Relaxed structures from a DFT study of a free-standing (010) film of 6 cation layers cut from monoclinic (P21/c) Hf0.5Zr0.5O2; Hf and Zr in alternate planes, with 2 H2O taken up on each face per 27 Å² cell

They can include metastable forms, forms that only their symmetry keeps from distorting, and reference structures, such as a clean host or a free molecule. Many lattices were held, and may come from another functional. Learned potentials proposed many of the starting structures, and made any amorphous part.

A film (8 H, 6 Hf, 28 O and 6 Zr atoms), relaxed in r2SCAN+rVV10:
48
Lattice="5.1073 0 0 0.8419 5.2008 0 0 0 32.3" pbc="T T F"
H 0.902 0.641 6.99
O 0.455 0.778 7.831
H 3.979 2.075 7.94
H 3.866 0.252 8.048
H 1.278 4.153 8.31
O 3.268 2.584 8.362
O 3.06 0.025 8.554
O 0.899 3.444 8.857
Zr 1.711 1.515 9.372
Hf 4.236 3.695 9.938
O 5.034 1.748 10.444
O 2.251 0.075 10.921
O 2.704 2.689 11.019
O 5.421 4.336 11.473
Zr 3.883 1.084 12.035
Hf 2.076 4.116 12.496
O 0.523 0.851 13.077
O 3.23 2.513 13.525
O 3.645 5.095 13.618
O 0.932 3.462 14.055
Zr 1.659 1.514 14.658
Hf 4.287 3.685 15.088
O 4.994 1.75 15.671
O 2.301 0.086 16.135
O 2.72 2.708 16.226
O 5.441 4.339 16.648
Zr 3.87 1.085 17.262
Hf 2.085 4.115 17.691
O 0.538 0.853 18.262
O 3.224 2.517 18.742
O 3.653 5.092 18.836
O 0.923 3.467 19.247
Zr 1.649 1.516 19.854
Hf 4.301 3.682 20.312
O 4.978 1.744 20.851
O 2.282 0.065 21.339
O 2.675 2.695 21.436
O 5.466 4.332 21.887
Zr 3.813 1.088 22.418
Hf 2.138 4.111 22.967
O 0.501 0.825 23.48
O 3.45 2.619 23.821
H 0.884 1.533 24.025
O 3.677 5.155 23.996
H 4.27 2.852 24.3
H 4.395 4.648 24.409
O 0.878 3.376 24.476
H 1.335 3.23 25.31

A film (8 H, 6 Hf, 28 O and 6 Zr atoms), relaxed in r2SCAN+rVV10:
48
Lattice="5.1073 0 0 0.8419 5.2008 0 0 0 32.5" pbc="T T F"
H 0.696 1.105 7.006
H 3.646 4.796 7.695
O 0.423 0.877 7.898
H 4.003 1.78 8.213
H 1.2 4.221 8.371
O 3.327 2.441 8.494
O 3.663 5.076 8.611
O 0.909 3.488 8.943
Zr 1.674 1.515 9.459
Hf 4.239 3.679 10.036
O 5.046 1.764 10.562
O 2.298 0.108 11.009
O 2.708 2.708 11.127
O 5.435 4.351 11.562
Zr 3.882 1.097 12.142
Hf 2.081 4.132 12.592
O 0.534 0.863 13.175
O 3.237 2.527 13.63
O 3.655 5.108 13.717
O 0.939 3.476 14.149
Zr 1.666 1.529 14.756
Hf 4.294 3.7 15.187
O 5.004 1.768 15.774
O 2.308 0.101 16.233
O 2.728 2.723 16.327
O 5.45 4.357 16.744
Zr 3.877 1.101 17.361
Hf 2.091 4.13 17.791
O 0.543 0.866 18.367
O 3.232 2.53 18.842
O 3.659 5.106 18.929
O 0.931 3.477 19.346
Zr 1.652 1.531 19.956
Hf 4.297 3.695 20.403
O 4.989 1.758 20.96
O 2.282 0.085 21.429
O 2.721 2.728 21.547
O 5.474 4.347 21.966
Zr 3.814 1.071 22.519
Hf 2.099 4.111 23.074
O 0.508 0.86 23.594
O 3.2 2.469 23.951
O 3.733 5.009 24.058
H 0.807 1.602 24.151
H 4.42 4.352 24.327
O 0.827 3.469 24.599
H 3.155 2.194 24.867
H 1.108 3.674 25.494

A film (8 H, 6 Hf, 28 O and 6 Zr atoms), relaxed in r2SCAN+rVV10:
48
Lattice="5.1073 0 0 0.8419 5.2008 0 0 0 32.4" pbc="T T F"
H 0.699 1.093 7.002
H 3.65 4.79 7.691
O 0.425 0.87 7.895
H 4.005 1.773 8.209
H 1.202 4.216 8.369
O 3.329 2.434 8.489
O 3.664 5.069 8.608
O 0.911 3.482 8.94
Zr 1.675 1.508 9.456
Hf 4.24 3.671 10.032
O 5.047 1.757 10.558
O 2.299 0.1 11.005
O 2.709 2.701 11.121
O 5.435 4.343 11.56
Zr 3.883 1.09 12.139
Hf 2.082 4.125 12.586
O 0.536 0.857 13.168
O 3.239 2.522 13.624
O 3.656 5.103 13.712
O 0.941 3.471 14.144
Zr 1.667 1.523 14.75
Hf 4.296 3.694 15.181
O 5.003 1.761 15.764
O 2.31 0.095 16.226
O 2.729 2.718 16.319
O 5.45 4.35 16.739
Zr 3.878 1.096 17.353
Hf 2.094 4.126 17.782
O 0.546 0.864 18.353
O 3.232 2.527 18.833
O 3.661 5.102 18.926
O 0.93 3.478 19.337
Zr 1.657 1.526 19.943
Hf 4.309 3.694 20.403
O 4.986 1.756 20.941
O 2.29 0.076 21.429
O 2.682 2.707 21.526
O 5.474 4.344 21.976
Zr 3.821 1.101 22.509
Hf 2.146 4.124 23.056
O 0.509 0.836 23.571
O 3.461 2.633 23.909
H 0.892 1.545 24.114
O 3.685 5.169 24.086
H 4.281 2.866 24.388
H 4.401 4.662 24.5
O 0.888 3.386 24.564
H 1.345 3.239 25.398
